Relaxed structures: VN

Films of VN with (110) faces were cut to different thicknesses. Each has the bulk's composition, and bare surfaces. The in-plane lattice was held at the bulk's, and all atoms relaxed.

The (110) surface of VN (I41md), 4.7 Å film, relaxed in r2SCAN:
10
Lattice="3.779 0 0 -1.8895 4.748 0 0 0 16.7588" pbc="T T F"
N -0.038 0.752 6.475
V 1.838 0.051 6.589
V -0.906 2.368 7.462
N 0.941 3.176 7.467
N 1.889 0.783 8.379
V 1.889 4.717 8.379
V 0.906 2.368 9.297
N -0.941 3.176 9.292
V 1.941 0.051 10.17
N 0.038 0.752 10.284

The (110) surface of VN (I41md), 4.7 Å film, relaxed in PBEsol:
10
Lattice="3.7588 0 0 -1.8794 4.7165 0 0 0 16.7588" pbc="T T F"
N -0.021 0.746 6.492
V 1.842 0.042 6.596
V -0.909 2.355 7.465
N 0.931 3.161 7.467
N 1.879 0.781 8.379
V 1.879 4.686 8.379
V 0.909 2.355 9.294
N -0.931 3.161 9.291
V 1.916 0.042 10.163
N 0.021 0.746 10.267

The (110) surface of VN (I41md), 4.7 Å film, relaxed in r2SCAN+rVV10:
10
Lattice="3.7743 0 0 -1.8872 4.7365 0 0 0 16.7588" pbc="T T F"
N -0.037 0.751 6.476
V 1.834 0.049 6.588
V -0.905 2.363 7.461
N 0.939 3.168 7.468
N 1.887 0.781 8.379
V 1.887 4.707 8.379
V 0.905 2.363 9.298
N -0.939 3.168 9.291
V 1.94 0.049 10.171
N 0.037 0.751 10.283

The (110) surface of VN (I41md), 5.6 Å film, relaxed in r2SCAN:
12
Lattice="3.779 0 0 -1.8895 4.748 0 0 0 17.6985" pbc="T T F"
N -0.027 0.755 6.485
V 1.846 0.054 6.606
V -0.884 2.349 7.432
N 0.942 3.18 7.442
V 3.776 0.005 8.386
N 1.905 0.775 8.396
V 0.942 2.379 9.312
N -0.929 3.149 9.303
N -0.003 0.806 10.257
V 0.06 4.723 10.267
V 2.79 2.428 11.093
N 0.918 3.129 11.213

The (110) surface of VN (I41md), 5.6 Å film, relaxed in PBEsol:
12
Lattice="3.7588 0 0 -1.8794 4.7165 0 0 0 17.6985" pbc="T T F"
N -0.012 0.745 6.509
V 1.846 0.044 6.617
V -0.894 2.339 7.435
N 0.931 3.166 7.446
V 3.754 0.005 8.395
N 1.893 0.774 8.397
V 0.935 2.363 9.304
N -0.926 3.132 9.302
N -0.009 0.807 10.253
V 0.045 4.697 10.263
V 2.785 2.402 11.081
N 0.928 3.103 11.19

The (110) surface of VN (I41md), 5.6 Å film, relaxed in r2SCAN+rVV10:
12
Lattice="3.7743 0 0 -1.8872 4.7365 0 0 0 17.6985" pbc="T T F"
N -0.025 0.753 6.486
V 1.842 0.052 6.605
V -0.884 2.345 7.431
N 0.942 3.172 7.443
V 3.772 0.005 8.387
N 1.902 0.774 8.396
V 0.941 2.373 9.311
N -0.928 3.142 9.302
N -0.002 0.804 10.255
V 0.06 4.713 10.267
V 2.785 2.421 11.093
N 0.918 3.121 11.212

The (110) surface of VN (I41md), 6.6 Å film, relaxed in r2SCAN:
14
Lattice="3.779 0 0 -1.8895 4.748 0 0 0 18.6381" pbc="T T F"
N -0.041 0.768 6.482
V 1.839 0.057 6.602
V -0.895 2.346 7.442
N 0.939 3.18 7.446
N 1.896 0.781 8.381
V 1.877 4.729 8.36
V 0.945 2.407 9.319
N -0.945 3.142 9.319
N -0.006 0.781 10.257
V 0.013 4.729 10.279
V 2.785 2.346 11.196
N 0.95 3.18 11.193
V 0.05 0.057 12.036
N 1.93 0.768 12.157

The (110) surface of VN (I41md), 6.6 Å film, relaxed in PBEsol:
14
Lattice="3.7588 0 0 -1.8794 4.7165 0 0 0 18.6381" pbc="T T F"
N -0.023 0.758 6.506
V 1.841 0.047 6.613
V -0.899 2.336 7.45
N 0.929 3.165 7.455
N 1.888 0.779 8.383
V 1.87 4.699 8.37
V 0.94 2.388 9.319
N -0.94 3.123 9.319
N -0.008 0.779 10.255
V 0.009 4.699 10.268
V 2.779 2.336 11.188
N 0.95 3.165 11.183
V 0.039 0.047 12.025
N 1.903 0.758 12.132

The (110) surface of VN (I41md), 6.6 Å film, relaxed in r2SCAN+rVV10:
14
Lattice="3.7743 0 0 -1.8872 4.7365 0 0 0 18.6381" pbc="T T F"
N -0.039 0.766 6.483
V 1.836 0.055 6.602
V -0.894 2.341 7.442
N 0.938 3.173 7.447
N 1.893 0.779 8.382
V 1.875 4.718 8.362
V 0.944 2.4 9.319
N -0.944 3.135 9.319
N -0.006 0.779 10.256
V 0.012 4.718 10.277
V 2.782 2.341 11.196
N 0.949 3.173 11.191
V 0.052 0.055 12.036
N 1.926 0.766 12.155

The (110) surface of VN (I41md), 7.5 Å film, relaxed in r2SCAN:
16
Lattice="3.779 0 0 -1.8895 4.748 0 0 0 19.5778" pbc="T T F"
N -0.036 0.768 6.483
V 1.843 0.053 6.599
V -0.882 2.356 7.436
N 0.946 3.186 7.445
N 1.897 0.781 8.386
V 1.885 4.731 8.365
V 0.954 2.386 9.296
N -0.94 3.143 9.304
V 1.899 0.012 10.282
N 0.005 0.769 10.274
V 2.83 2.357 11.212
N 0.953 3.155 11.191
N 1.891 0.812 12.133
V -1.827 4.73 12.142
V 0.898 2.427 12.979
N -0.981 3.142 13.095

The (110) surface of VN (I41md), 7.5 Å film, relaxed in PBEsol:
16
Lattice="3.7588 0 0 -1.8794 4.7165 0 0 0 19.5778" pbc="T T F"
N -0.02 0.758 6.51
V 1.844 0.044 6.613
V -0.89 2.344 7.445
N 0.934 3.171 7.457
N 1.887 0.778 8.392
V 1.876 4.7 8.379
V 0.945 2.369 9.298
N -0.938 3.124 9.305
V 1.885 0.011 10.28
N 0.002 0.766 10.273
V 2.816 2.342 11.199
N 0.948 3.136 11.186
N 1.873 0.813 12.121
V -1.83 4.703 12.133
V 0.905 2.402 12.965
N -0.96 3.117 13.068

The (110) surface of VN (I41md), 7.5 Å film, relaxed in r2SCAN+rVV10:
16
Lattice="3.7743 0 0 -1.8872 4.7365 0 0 0 19.5778" pbc="T T F"
N -0.034 0.766 6.485
V 1.839 0.051 6.599
V -0.881 2.351 7.437
N 0.946 3.178 7.447
N 1.895 0.78 8.388
V 1.883 4.72 8.368
V 0.953 2.38 9.297
N -0.939 3.136 9.304
V 1.897 0.012 10.281
N 0.005 0.768 10.274
V 2.827 2.352 11.21
N 0.952 3.148 11.19
N 1.889 0.81 12.13
V -1.825 4.719 12.141
V 0.895 2.419 12.979
N -0.978 3.135 13.093
